Relaxed crystal structures

KCrF4 (P4/mbm), relaxed in r2SCAN+U:
{"group": "P4/mbm", "cell": {"a": 5.203, "c": 6.346}, "sites": [["K", "2c", 0, 0.5, 0.5], ["Cr", "2a", 0, 0, 0], ["F", "4g", 0.3226, 0.8226, 0], ["F", "4e", 0, 0, 0.2967]]}

KCrF2 (I4/mcm), relaxed in r2SCAN+U:
{"group": "I4/mcm", "cell": {"a": 6.404, "c": 6.625}, "sites": [["K", "4a", 0, 0, 0.25], ["Cr", "4d", 0, 0.5, 0], ["F", "8h", 0.2173, 0.7173, 0]]}

KCrF4 (Cmcm), relaxed in r2SCAN+U:
{"group": "Cmcm", "cell": {"a": 3.874, "b": 12.282, "c": 7.515}, "sites": [["K", "4c", 0.5, 0.2304, 0.75], ["Cr", "4a", 0, 0, 0], ["F", "4b", 0.5, 0, 0], ["F", "4c", 0, 0.0386, 0.25], ["F", "8f", 0, 0.1496, -0.0502]]}

KCrF4 (P4/mmm), relaxed in r2SCAN+U:
{"group": "P4/mmm", "cell": {"a": 3.807, "c": 6.34}, "sites": [["K", "1d", 0.5, 0.5, 0.5], ["Cr", "1a", 0, 0, 0], ["F", "2f", 0, 0.5, 0], ["F", "2g", 0, 0, 0.2968]]}
